Relaxed structures from a DFT study of an O vacancy near the interface of amorphous Al2O3 on β-Ga2O3(-201)

They can include metastable forms and reference structures, such as a clean host or a free molecule. Learned potentials proposed many of the starting structures, and made any amorphous part.

A reaction's end (Al48Ga60O161), relaxed in HSE06:
269
Lattice="10.5862 0 0 0.3246 10.5813 0 0 0 25.3893" pbc="T T T"
Al 0.469 9.934 0.031
Ga 5.971 8.685 0.114
Ga 3.676 6.659 0.22
Ga 7.84 0.146 0.428
Ga 9.877 2.256 0.354
Ga 1.688 4.238 0.435
O 3.376 4.856 0.815
O 5.448 6.944 0.772
O 7.608 9.078 1.024
O 0.99 2.671 1.074
O 0.401 5.516 1.068
O 4.764 9.954 1.104
O 9.598 0.469 1.177
O 3.886 1.909 1.236
O 6.207 4.014 1.154
O 8.394 6.134 1.167
O 6.651 1.433 1.258
O 2.613 7.691 1.293
O 10.491 8.494 1.319
O 1.849 10.427 1.321
O 8.819 3.386 1.418
Ga 6.453 5.89 2.014
Ga 4.339 3.763 2.081
Ga 2.075 1.604 2.231
Ga 8.69 8.029 2.185
Ga 3.217 9.278 2.165
Ga 1.04 7.191 2.253
Ga 5.067 0.795 2.415
Ga 7.269 2.902 2.476
Ga 9.377 4.949 2.482
Ga 10.844 10.111 2.63
O 4.934 5.317 3.112
O 7.114 7.369 3.143
O 2.759 3.217 3.152
O 3.315 0.39 3.298
O 5.503 2.528 3.332
O 9.893 6.718 3.263
O 7.663 4.64 3.359
O 2.075 6.031 3.43
O 4.289 8.188 3.418
O 1.484 8.835 3.415
O 9.251 9.458 3.445
O 0.62 1.084 3.478
O 6.455 10.258 3.507
O 8.323 1.768 3.598
O 10.522 3.93 3.569
Ga 3.784 6.498 3.957
Ga 5.986 8.54 4.014
Ga 1.658 4.359 4.069
Ga 7.79 0.107 4.158
Ga 10.005 2.268 4.15
Ga 9.757 6.882 5.138
Ga 3.196 0.521 5.158
Ga 5.38 2.648 5.194
Ga 7.561 4.769 5.21
Ga 1.383 8.954 5.256
O 4.897 0.959 5.711
O 7.076 3.082 5.745
O 9.266 5.206 5.721
O 0.854 7.277 5.738
O 3.07 9.432 5.747
O 4.228 3.838 5.948
O 1.498 4.484 5.934
O 3.671 6.603 5.864
O 5.867 8.708 5.897
O 7.689 0.258 5.997
O 2.066 1.71 5.973
O 9.874 2.389 5.997
O 6.414 5.96 5.954
O 8.614 8.055 5.956
O 10.798 10.165 5.993
Ga 4.852 5.384 6.946
Ga 4.1 8.354 6.943
Ga 0.504 1.137 6.991
Ga 8.105 2.031 7.015
Ga 2.679 3.253 6.977
Ga 10.288 4.144 6.988
Ga 1.9 6.233 6.959
Ga 7.054 7.493 6.961
Ga 9.233 9.592 6.991
Ga 6.255 10.487 6.976
O 2.522 7.787 7.949
O 9.314 0.784 8.008
O 6.541 1.454 7.996
O 0.914 2.905 7.996
O 8.724 3.581 8.002
O 3.102 5.028 7.989
O 0.343 5.667 7.995
O 5.275 7.131 7.977
O 7.457 9.236 7.993
O 4.71 9.9 7.972
O 1.541 0.066 8.225
O 3.722 2.19 8.208
O 5.891 4.321 8.209
O 8.086 6.427 8.213
O 10.273 8.525 8.22
Ga 3.238 0.509 8.767
Ga 5.4 2.65 8.79
Ga 7.572 4.767 8.8
Ga 9.777 6.853 8.792
Ga 1.381 8.963 8.777
Ga 5.172 7.256 9.846
Ga 9.199 0.911 9.867
Ga 0.789 3.044 9.858
Ga 2.98 5.152 9.862
Ga 7.35 9.368 9.859
O 0.306 1.361 10.414
O 2.49 3.468 10.399
O 4.671 5.589 10.426
O 6.862 7.689 10.416
O 9.042 9.809 10.411
O 3.121 0.636 10.628
O 8.05 2.111 10.646
O 5.289 2.769 10.648
O 10.218 4.231 10.64
O 4.01 8.439 10.627
O 1.258 9.088 10.637
O 6.194 10.576 10.62
O 7.469 4.897 10.662
O 1.83 6.335 10.677
O 9.672 6.995 10.654
Ga 1.353 0.282 11.633
Ga 4.646 9.99 11.627
Ga 6.482 1.54 11.656
Ga 3.528 2.414 11.665
Ga 8.659 3.668 11.662
Ga 5.695 4.531 11.703
Ga 0.25 5.766 11.692
Ga 7.889 6.635 11.704
Ga 2.454 7.873 11.666
Ga 10.084 8.738 11.668
O 1.971 1.819 12.639
O 4.115 3.968 12.649
O 10.698 10.301 12.623
O 4.727 1.176 12.713
O 6.912 3.296 12.716
O 9.114 5.421 12.749
O 6.316 6.076 12.692
O 8.52 8.185 12.652
O 2.87 9.611 12.669
O 7.522 0.453 12.845
O 0.671 7.536 12.792
O 5.684 8.921 12.836
O 9.684 2.616 12.895
O 1.292 4.68 12.86
O 3.461 6.852 12.957
Ga 9.215 0.912 13.356
Ga 0.814 3.011 13.403
Ga 7.368 9.359 13.416
Ga 2.962 5.155 13.452
Ga 5.161 7.281 13.459
Al 2.793 9.713 14.437
Al 4.693 1.217 14.518
Al 6.936 3.464 14.538
Al 9.035 5.416 14.599
Al 0.523 7.607 14.608
O 4.448 10.157 14.931
O 6.315 1.798 14.978
O 10.713 5.94 15.121
O 1.308 0.224 15.17
O 9.122 0.98 15.198
O 0.749 2.873 15.24
O 5.61 4.543 15.211
O 2.139 8.221 15.153
O 2.844 5.031 15.257
O 8.008 6.723 15.316
O 5.349 7.386 15.305
O 7.279 9.511 15.258
O 3.54 2.304 15.364
O 9.978 8.754 15.421
Al 6.435 6.057 15.879
Al 1.907 1.686 16
Al 7.313 0.72 16.101
Al 4.052 3.907 16.103
Al 5.574 9.067 16.155
Al 10.511 10.338 16.182
Al 9.749 2.65 16.298
Al 1.349 5.155 16.436
Al 8.439 8.273 16.404
O 7.999 2.421 16.914
O 5.629 0.153 17.028
Al 2.34 8.297 16.951
O 0.113 1.335 17.168
O 10.493 4.142 17.196
O 3.946 9.044 17.245
O 1.494 6.778 17.339
O 6.755 8.119 17.349
O 8.699 10.29 17.262
O 2.664 4.189 17.431
O 6.931 5.275 17.373
O 1.039 9.434 17.466
O 2.611 1.021 17.553
O 5.105 3.529 17.673
O 9.305 7.208 17.711
Al 4.101 0.13 17.905
Al 6.988 3.439 18.04
Al 1.101 0.393 18.298
Al 8.201 5.963 18.354
Al 3.819 4.12 18.729
Al 0.329 7.427 18.688
Al 7.791 0.487 18.862
Al 10.209 4.114 18.933
O 8.46 4.275 18.967
O 6.665 1.912 19.103
Al 6.622 8.264 19.118
O 10.7 5.75 19.558
O 2.104 7.896 19.63
O 4.392 0.439 19.652
O 4.176 5.562 19.671
O 7.472 6.801 19.725
O 4.918 8.341 19.711
O 7.541 9.609 19.743
O 9.134 0.669 19.927
O 0.451 2.876 19.87
O 10.307 8.58 19.932
O 1.167 0.166 19.968
O 3.488 2.934 19.995
Al 3.609 7.174 20.126
Al 5.247 2.065 20.247
Al 1.939 3.064 20.817
Al 4.42 9.716 20.792
Al 10.527 1.266 20.917
Al 1.236 9.092 20.856
Al 9.07 9.586 20.893
O 5.821 3.71 20.954
Al 5.034 5.289 21.337
Al 0.327 5.817 21.306
Al 7.988 6.483 21.396
O 1.667 4.656 21.666
O 9.242 5.225 21.836
O 4.097 6.853 21.805
O 2.923 9.42 21.764
O 5.435 1.463 21.947
O 8.656 8.012 21.93
O 10.61 10.227 21.935
O 1.569 1.824 21.956
O 0.91 7.315 22.007
O 6.41 6.229 22.078
O 5.544 9.313 22.082
O 9.494 2.197 22.251
O 8.153 10.517 22.347
Al 6.165 0.057 22.749
Al 5.613 3.119 22.748
O 4.29 4.389 22.75
Al 5.487 7.639 22.823
Al 8.891 3.725 22.906
Al 9.27 0.635 23.228
Al 2.653 4.754 23.163
O 7.191 3.684 23.487
Al 3.108 9.405 23.555
Al 1.735 1.718 23.679
Al 0.982 7.365 23.739
Al 8.629 8.294 23.674
O 6.92 7.965 23.985
O 3.052 0.528 24.099
O 2.057 3.407 24.145
O 2.202 6.127 24.211
O 9.868 7.038 24.244
O 4.271 8.155 24.185
O 1.534 8.944 24.266
O 0.24 1.023 24.364
O 5.271 2.402 24.394
O 9.743 4.147 24.415
O 9.425 9.72 24.414
O 6.187 10.49 24.499
O 8.262 1.665 24.686
Al 4.487 0.964 25.145
Al 6.814 2.866 25.143
Al 9.585 5.656 25.302
